Relaxed structures: P63/mmc MoTe2(0001) on Pnma Ca2GeO4(101)

8 cells of MoTe2(0001) on 1 of Ca2GeO4(101), with [11-20] along [010]; the film is strained by +1.8% and −4.5% in the plane and +1.3% along its normal. The learned potential PET-MAD placed the film on the substrate, for up to three pairs of terminations. DFT then relaxed up to 6 Å on each side of the interface, with the rest of the substrate held and the rest of the film rigid, and the same atoms of each slab alone.

The interface (32 Ca, 16 Ge, 32 Mo, 64 O and 64 Te atoms), relaxed in r2SCAN+rVV10:
208
Lattice="6.7692 0 0 0 12.5038 0 0 0 60.48" pbc="T T F"
Ca 0.317 3.781 7.168
Ca 6.438 10.451 7.173
O 0.238 0.034 7.456
O 1.692 5.325 7.536
O 3.221 12.416 7.485
O 5.295 4.866 7.929
Ge 1.763 12.03 8.316
Ca 5.001 0.869 8.38
O 1.434 10.27 8.376
O 5.119 9.332 8.511
Ca 5.067 7.015 8.564
O 6.488 2.696 8.994
O 3.725 2.652 9.121
Ge 1.704 5.987 9.117
Ge 5.055 3.749 9.295
O 0.319 7.033 9.52
O 3.089 7.004 9.547
O 1.719 0.126 10.001
O 5.105 11.913 10.029
Ge 5.06 10.134 10.066
Ca 1.669 8.889 10.229
Ca 1.73 2.524 10.271
O 1.684 4.824 10.471
O 5.083 4.58 10.843
O 3.642 9.83 11.06
O 6.456 9.801 11.101
Ca 0.021 5.94 11.643
Ca 0.037 12.137 11.591
Ca 3.379 12.167 11.599
Ca 3.361 5.926 11.653
O 0.294 1.977 12.181
O 3.098 1.984 12.199
O 1.693 7.415 12.291
O 5.077 7.034 12.762
Ca 5.077 3.026 12.904
Ca 5.077 9.312 12.98
Ge 1.692 1.611 13.206
O 5.077 11.733 13.174
O 1.692 12.327 13.204
O 3.677 4.853 13.745
O 6.477 4.853 13.745
Ge 1.692 8.164 13.861
Ge 5.077 5.876 14.123
O 0.292 9.187 14.239
O 3.092 9.187 14.239
O 5.077 1.713 14.779
O 1.692 2.307 14.809
Ge 5.077 12.43 14.777
Ca 1.692 4.728 15.003
Ca 1.692 11.014 15.079
O 1.692 7.006 15.221
O 5.077 6.643 15.692
O 3.677 12.053 15.8
O 6.477 12.053 15.8
Ca 0 1.865 16.369
Ca 3.385 1.865 16.369
Ca 0 8.117 16.369
Ca 3.385 8.117 16.369
O 0.292 4.18 16.939
O 3.092 4.18 16.939
O 1.692 9.591 17.047
O 5.077 9.228 17.518
Ca 5.077 5.219 17.66
Ca 5.077 11.506 17.736
O 5.077 1.423 17.93
O 1.692 2.017 17.96
Ge 1.692 3.804 17.962
O 3.677 7.047 18.5
O 6.477 7.047 18.5
Ge 1.692 10.358 18.616
Ge 5.077 8.069 18.878
O 0.292 11.38 18.994
O 3.092 11.38 18.994
Ge 5.077 2.119 19.533
O 5.077 3.906 19.535
O 1.692 4.5 19.564
Ca 1.692 0.704 19.835
Ca 1.692 6.921 19.758
O 1.692 9.199 19.977
O 5.077 8.837 20.438
O 6.48 1.738 20.539
O 3.683 1.741 20.56
Ca 6.763 4.051 21.14
Ca 3.393 10.306 21.101
Ca 6.746 10.329 21.083
Ca 3.409 4.059 21.161
O 0.292 6.384 21.647
O 3.091 6.37 21.64
O 1.695 11.721 21.846
O 5.058 11.394 22.313
Ca 5.091 7.322 22.417
Ca 5.123 1.201 22.485
O 1.686 4.276 22.712
Ge 1.686 6.057 22.674
O 5.113 3.583 22.757
O 6.481 9.185 23.146
O 3.689 9.138 23.185
Ge 1.661 0.022 23.412
O 0.345 1.128 23.624
Ge 5.08 10.164 23.605
O 3.102 1.055 23.775
O 1.776 6.877 24.21
Ca 1.658 9.173 24.187
O 5.074 5.992 24.289
Ge 5.17 4.214 24.424
Ca 1.635 2.913 24.451
O 1.867 11.339 24.718
O 5.051 10.722 25.229
O 3.604 3.917 25.282
O 6.512 3.682 25.39
Ca 3.322 6.102 25.522
Ca 3.679 12.332 25.531
Te 5.303 5.027 28.148
Te 0.217 1.885 28.152
Te 3.611 1.892 28.202
Te 1.877 5.019 28.216
Te 0.219 8.164 28.174
Te 3.605 8.173 28.211
Te 1.911 11.292 28.24
Te 5.327 11.298 28.243
Mo 1.895 2.951 29.986
Mo 5.316 2.985 29.972
Mo 0.191 6.117 29.996
Mo 3.61 6.088 29.998
Mo 1.9 9.22 30.016
Mo 5.314 9.228 30.009
Mo 3.617 12.348 30.046
Mo 0.229 12.38 30.041
Te 0.216 1.928 31.825
Te 3.613 1.927 31.804
Te 1.899 5.024 31.791
Te 5.29 5.024 31.808
Te 0.217 8.149 31.828
Te 3.608 8.146 31.808
Te 1.917 11.277 31.842
Te 5.31 11.277 31.843
Te 1.914 3.008 35.331
Te 5.299 3.008 35.331
Te 0.222 6.134 35.331
Te 3.607 6.134 35.331
Te 1.914 9.26 35.331
Te 5.299 9.26 35.331
Te 0.222 12.386 35.331
Te 3.607 12.386 35.331
Mo 0.222 1.942 37.146
Mo 3.607 1.942 37.146
Mo 1.914 5.068 37.146
Mo 5.299 5.068 37.146
Mo 0.222 8.194 37.146
Mo 3.607 8.194 37.146
Mo 1.914 11.319 37.146
Mo 5.299 11.319 37.146
Te 1.915 3.009 38.962
Te 5.3 3.009 38.962
Te 0.223 6.135 38.962
Te 3.608 6.135 38.962
Te 1.915 9.261 38.962
Te 5.3 9.261 38.962
Te 0.223 12.387 38.962
Te 3.608 12.387 38.962
Te 0.209 1.929 42.54
Te 3.594 1.929 42.54
Te 1.901 5.056 42.54
Te 5.286 5.056 42.54
Te 0.209 8.181 42.54
Te 3.594 8.181 42.54
Te 1.901 11.307 42.54
Te 5.286 11.307 42.54
Mo 1.903 2.998 44.354
Mo 5.287 2.998 44.354
Mo 0.21 6.124 44.354
Mo 3.595 6.124 44.354
Mo 1.903 9.25 44.354
Mo 5.287 9.25 44.354
Mo 0.21 12.376 44.354
Mo 3.595 12.376 44.354
Te 0.213 1.931 46.168
Te 3.597 1.931 46.168
Te 1.905 5.056 46.168
Te 5.29 5.056 46.168
Te 0.213 8.182 46.168
Te 3.597 8.182 46.168
Te 1.905 11.308 46.168
Te 5.29 11.308 46.168
Te 1.914 3.049 49.678
Te 5.299 3.049 49.678
Te 0.222 6.175 49.678
Te 3.606 6.175 49.678
Te 1.914 9.301 49.678
Te 5.299 9.301 49.678
Te 0.222 12.427 49.678
Te 3.606 12.427 49.678
Mo 0.22 1.98 51.491
Mo 3.605 1.98 51.491
Mo 1.912 5.106 51.491
Mo 5.297 5.106 51.491
Mo 0.22 8.232 51.491
Mo 3.605 8.232 51.491
Mo 1.912 11.358 51.491
Mo 5.297 11.358 51.491
Te 1.914 3.046 53.3
Te 5.299 3.046 53.3
Te 0.222 6.172 53.3
Te 3.607 6.172 53.3
Te 1.914 9.298 53.3
Te 5.299 9.298 53.3
Te 0.222 12.424 53.3
Te 3.607 12.424 53.3

The strained slab of P63/mmc MoTe2(0001) alone (32 Mo and 64 Te atoms), relaxed in r2SCAN+rVV10:
96
Lattice="6.7692 0 0 0 12.5038 0 0 0 38.4" pbc="T T F"
Te 0.236 1.907 6.654
Te 3.62 1.906 6.654
Te 1.928 5.032 6.654
Te 5.313 5.033 6.654
Te 0.237 8.159 6.654
Te 3.621 8.158 6.653
Te 1.929 11.284 6.654
Te 5.313 11.284 6.654
Mo 1.926 2.975 8.462
Mo 5.31 2.975 8.462
Mo 0.234 6.101 8.462
Mo 3.618 6.101 8.462
Mo 1.926 9.227 8.462
Mo 5.311 9.227 8.462
Mo 0.234 12.353 8.462
Mo 3.618 12.353 8.462
Te 0.234 1.905 10.274
Te 3.618 1.905 10.274
Te 1.926 5.031 10.275
Te 5.311 5.031 10.275
Te 0.234 8.157 10.275
Te 3.62 8.157 10.275
Te 1.926 11.283 10.274
Te 5.312 11.282 10.275
Te 1.927 3.04 13.778
Te 5.312 3.04 13.778
Te 0.235 6.166 13.778
Te 3.62 6.166 13.778
Te 1.927 9.292 13.778
Te 5.312 9.292 13.778
Te 0.235 12.418 13.778
Te 3.62 12.418 13.778
Mo 0.235 1.974 15.593
Mo 3.62 1.974 15.593
Mo 1.927 5.099 15.593
Mo 5.312 5.099 15.593
Mo 0.235 8.225 15.593
Mo 3.62 8.225 15.593
Mo 1.927 11.351 15.593
Mo 5.312 11.351 15.593
Te 1.928 3.041 17.409
Te 5.313 3.041 17.409
Te 0.236 6.167 17.409
Te 3.621 6.167 17.409
Te 1.928 9.293 17.409
Te 5.313 9.293 17.409
Te 0.236 12.419 17.409
Te 3.621 12.419 17.409
Te 0.222 1.961 20.987
Te 3.607 1.961 20.987
Te 1.914 5.087 20.987
Te 5.299 5.087 20.987
Te 0.222 8.213 20.987
Te 3.607 8.213 20.987
Te 1.914 11.339 20.987
Te 5.299 11.339 20.987
Mo 1.916 3.03 22.801
Mo 5.3 3.03 22.801
Mo 0.224 6.156 22.801
Mo 3.608 6.156 22.801
Mo 1.916 9.282 22.801
Mo 5.3 9.282 22.801
Mo 0.224 12.408 22.801
Mo 3.608 12.408 22.801
Te 0.226 1.962 24.615
Te 3.61 1.962 24.615
Te 1.918 5.088 24.615
Te 5.303 5.088 24.615
Te 0.226 8.214 24.615
Te 3.61 8.214 24.615
Te 1.918 11.34 24.615
Te 5.303 11.34 24.615
Te 1.927 3.081 28.125
Te 5.312 3.081 28.125
Te 0.235 6.207 28.125
Te 3.619 6.207 28.125
Te 1.927 9.333 28.125
Te 5.312 9.333 28.125
Te 0.235 12.459 28.125
Te 3.619 12.459 28.125
Mo 0.233 2.012 29.938
Mo 3.618 2.012 29.938
Mo 1.925 5.138 29.938
Mo 5.31 5.138 29.938
Mo 0.233 8.264 29.938
Mo 3.618 8.264 29.938
Mo 1.925 11.39 29.938
Mo 5.31 11.39 29.938
Te 1.927 3.078 31.747
Te 5.312 3.078 31.747
Te 0.235 6.204 31.747
Te 3.62 6.204 31.747
Te 1.927 9.33 31.747
Te 5.312 9.33 31.747
Te 0.235 12.456 31.747
Te 3.62 12.456 31.747
